Relaxed structures from a DFT study of CH2C(CH2)NH adsorbed on Al-terminated θ-CuAl2(001)

They can include metastable forms and reference structures, such as a clean host or a free molecule. Learned potentials proposed many of the starting structures, and made any amorphous part.

A slab (Al64C3Cu24H5N), relaxed in rev-vdW-DF2 with the first 48 atoms held:
97
Lattice="12.0884 0 0 0 12.0884 0 0 0 22.5" pbc="T T F"
Al 3.979 0.957 6
Al 10.023 0.957 6
Al 0.957 2.065 6
Al 7.001 2.065 6
Al 5.088 3.979 6
Al 11.132 3.979 6
Al 2.065 5.088 6
Al 8.11 5.088 6
Al 3.979 7.001 6
Al 10.023 7.001 6
Al 0.957 8.11 6
Al 7.001 8.11 6
Al 5.088 10.023 6
Al 11.132 10.023 6
Al 2.065 11.132 6
Al 8.11 11.132 6
Cu 0 0 7.218
Cu 6.044 0 7.218
Cu 3.022 3.022 7.218
Cu 9.066 3.022 7.218
Cu 0 6.044 7.218
Cu 6.044 6.044 7.218
Cu 3.022 9.066 7.218
Cu 9.066 9.066 7.218
Al 2.065 0.957 8.435
Al 8.11 0.957 8.435
Al 5.088 2.065 8.435
Al 11.132 2.065 8.435
Al 0.957 3.979 8.435
Al 7.001 3.979 8.435
Al 3.979 5.088 8.435
Al 10.023 5.088 8.435
Al 2.065 7.001 8.435
Al 8.11 7.001 8.435
Al 5.088 8.11 8.435
Al 11.132 8.11 8.435
Al 0.957 10.023 8.435
Al 7.001 10.023 8.435
Al 3.979 11.132 8.435
Al 10.023 11.132 8.435
Cu 0 0 9.653
Cu 6.044 0 9.653
Cu 3.022 3.022 9.653
Cu 9.066 3.022 9.653
Cu 0 6.044 9.653
Cu 6.044 6.044 9.653
Cu 3.022 9.066 9.653
Cu 9.066 9.066 9.653
Al 3.942 0.956 10.812
Al 10.044 0.984 10.813
Al 6.988 2.079 10.797
Al 5.093 3.956 10.8
Al 2.049 5.077 10.782
Al 8.117 5.092 10.815
Al 3.954 6.986 10.811
Al 10.017 6.992 10.816
Al 0.943 8.129 10.797
Al 6.973 8.136 10.803
Al 11.155 10.023 10.798
Al 2.058 11.16 10.812
Al 8.128 11.162 10.801
Al 0.954 2.071 10.921
Al 11.173 3.943 10.856
Al 5.079 10.027 10.851
Cu 2.997 3.026 12.138
Cu 0.009 6.03 12.137
Cu 6.045 6.047 12.104
Cu 3.035 9.092 12.121
Cu 9.063 9.053 12.099
Cu 6.007 12.067 12.113
Cu 12.068 0.049 12.16
Cu 9.097 3.008 12.152
Al 9.901 5.198 13.023
Al 8.027 0.9 13.087
Al 5.103 2.065 13.103
Al 6.954 3.943 13.091
Al 4.037 5.125 13.098
Al 2.119 7.048 13.078
Al 8.067 7.036 13.133
Al 5.131 8.141 13.101
Al 11.184 8.177 13.083
Al 0.965 10.04 13.123
Al 6.981 9.989 13.102
Al 9.954 11.071 13.076
Al 3.811 11.29 13.057
Al 1.964 1.057 13.374
Al 1.429 4.427 13.402
Al 10.618 1.572 13.5
N 0.533 3.857 14.965
H 11.747 4.385 15.075
C 1.523 1.689 15.321
C 0.377 2.56 15.318
C 11.126 2.022 15.464
H 2.454 2.19 15.614
H 10.373 2.761 15.774
H 1.363 0.758 15.879
H 11.06 1.1 16.053

A slab (Al64C3Cu24H5N), relaxed in rev-vdW-DF2 with the first 48 atoms held:
97
Lattice="12.0884 0 0 0 12.0884 0 0 0 22.5" pbc="T T F"
Al 3.979 0.957 6
Al 10.023 0.957 6
Al 0.957 2.065 6
Al 7.001 2.065 6
Al 5.088 3.979 6
Al 11.132 3.979 6
Al 2.065 5.088 6
Al 8.11 5.088 6
Al 3.979 7.001 6
Al 10.023 7.001 6
Al 0.957 8.11 6
Al 7.001 8.11 6
Al 5.088 10.023 6
Al 11.132 10.023 6
Al 2.065 11.132 6
Al 8.11 11.132 6
Cu 0 0 7.218
Cu 6.044 0 7.218
Cu 3.022 3.022 7.218
Cu 9.066 3.022 7.218
Cu 0 6.044 7.218
Cu 6.044 6.044 7.218
Cu 3.022 9.066 7.218
Cu 9.066 9.066 7.218
Al 2.065 0.957 8.435
Al 8.11 0.957 8.435
Al 5.088 2.065 8.435
Al 11.132 2.065 8.435
Al 0.957 3.979 8.435
Al 7.001 3.979 8.435
Al 3.979 5.088 8.435
Al 10.023 5.088 8.435
Al 2.065 7.001 8.435
Al 8.11 7.001 8.435
Al 5.088 8.11 8.435
Al 11.132 8.11 8.435
Al 0.957 10.023 8.435
Al 7.001 10.023 8.435
Al 3.979 11.132 8.435
Al 10.023 11.132 8.435
Cu 0 0 9.653
Cu 6.044 0 9.653
Cu 3.022 3.022 9.653
Cu 9.066 3.022 9.653
Cu 0 6.044 9.653
Cu 6.044 6.044 9.653
Cu 3.022 9.066 9.653
Cu 9.066 9.066 9.653
Al 3.958 0.952 10.805
Al 10.019 0.964 10.835
Al 0.946 2.087 10.8
Al 6.99 2.089 10.812
Al 5.091 3.978 10.778
Al 11.165 3.983 10.83
Al 8.125 5.103 10.801
Al 10.02 6.981 10.804
Al 0.977 8.093 10.802
Al 6.987 8.129 10.813
Al 5.093 10.025 10.826
Al 11.16 10.006 10.801
Al 2.075 11.154 10.797
Al 8.129 11.157 10.807
Al 3.931 6.96 10.867
Al 2.064 5.085 10.96
Cu 6.04 0.013 12.113
Cu 12.063 0.024 12.106
Cu 3.017 3.026 12.127
Cu 9.071 3.024 12.119
Cu 6.037 6.07 12.116
Cu 3.027 9.083 12.131
Cu 9.065 9.072 12.108
Cu 0.05 6.041 12.172
Al 8.133 0.93 13.103
Al 2.031 0.97 13.134
Al 5.141 2.092 13.068
Al 11.225 2.181 13.066
Al 6.997 3.971 13.086
Al 9.997 5.111 13.097
Al 8.149 6.979 13.096
Al 5.172 8.214 13.058
Al 11.117 8.173 13.063
Al 0.919 10.107 13.094
Al 7.017 10.051 13.121
Al 3.923 11.224 13.089
Al 9.981 11.165 13.096
Al 4.19 4.906 13.205
Al 1.06 3.911 13.405
Al 1.681 7.503 13.434
N 1.321 4.719 15.146
C 3.688 5.177 15.18
C 2.311 5.613 15.338
H 0.412 5.143 15.374
C 2.002 7.018 15.45
H 3.844 4.161 15.569
H 4.415 5.881 15.604
H 1.018 7.238 15.887
H 2.792 7.657 15.862

A slab (Al64C3Cu24H5N), relaxed in rev-vdW-DF2 with the first 48 atoms held:
97
Lattice="12.0884 0 0 0 12.0884 0 0 0 22.5" pbc="T T F"
Al 3.979 0.957 6
Al 10.023 0.957 6
Al 0.957 2.065 6
Al 7.001 2.065 6
Al 5.088 3.979 6
Al 11.132 3.979 6
Al 2.065 5.088 6
Al 8.11 5.088 6
Al 3.979 7.001 6
Al 10.023 7.001 6
Al 0.957 8.11 6
Al 7.001 8.11 6
Al 5.088 10.023 6
Al 11.132 10.023 6
Al 2.065 11.132 6
Al 8.11 11.132 6
Cu 0 0 7.218
Cu 6.044 0 7.218
Cu 3.022 3.022 7.218
Cu 9.066 3.022 7.218
Cu 0 6.044 7.218
Cu 6.044 6.044 7.218
Cu 3.022 9.066 7.218
Cu 9.066 9.066 7.218
Al 2.065 0.957 8.435
Al 8.11 0.957 8.435
Al 5.088 2.065 8.435
Al 11.132 2.065 8.435
Al 0.957 3.979 8.435
Al 7.001 3.979 8.435
Al 3.979 5.088 8.435
Al 10.023 5.088 8.435
Al 2.065 7.001 8.435
Al 8.11 7.001 8.435
Al 5.088 8.11 8.435
Al 11.132 8.11 8.435
Al 0.957 10.023 8.435
Al 7.001 10.023 8.435
Al 3.979 11.132 8.435
Al 10.023 11.132 8.435
Cu 0 0 9.653
Cu 6.044 0 9.653
Cu 3.022 3.022 9.653
Cu 9.066 3.022 9.653
Cu 0 6.044 9.653
Cu 6.044 6.044 9.653
Cu 3.022 9.066 9.653
Cu 9.066 9.066 9.653
Al 5.168 3.901 10.723
Al 3.977 0.947 10.819
Al 7.04 2.02 10.84
Al 0.955 2.114 10.792
Al 11.153 4.001 10.812
Al 8.145 5.092 10.8
Al 3.964 7.003 10.841
Al 10.011 6.994 10.807
Al 0.936 8.13 10.772
Al 6.963 8.113 10.779
Al 5.065 10.002 10.8
Al 11.119 10.037 10.8
Al 2.079 11.159 10.799
Al 10.015 0.962 10.851
Al 2.053 5.114 10.873
Al 8.1 11.137 10.865
Cu 12.063 0.092 12.115
Cu 3.03 3.039 12.119
Cu 9.116 3.015 12.142
Cu 6.088 6.032 12.066
Cu 8.952 9.09 12.137
Cu 0.023 6.08 12.171
Cu 2.998 9.041 12.154
Cu 6.041 12.02 12.163
Al 4.017 5.094 12.874
Al 8.143 0.918 13.149
Al 2.065 0.984 13.124
Al 5.139 2.076 13.096
Al 11.37 2.327 13.065
Al 7.002 3.933 13.078
Al 10.011 5.116 13.126
Al 8.124 6.96 13.112
Al 11.016 8.233 13.063
Al 6.652 9.701 13.077
Al 0.87 10.157 13.071
Al 3.9 11.182 13.101
Al 9.999 11.16 13.132
Al 1.504 7.577 13.413
Al 4.784 7.75 13.434
Al 1.167 4.188 13.452
N 3.992 6.128 14.598
H 4.719 5.626 15.129
C 2.719 6.01 15.246
C 2.125 4.725 15.391
C 1.988 7.219 15.413
H 2.816 3.875 15.454
H 2.585 8.105 15.662
H 1.051 7.136 15.972
H 1.298 4.671 16.108
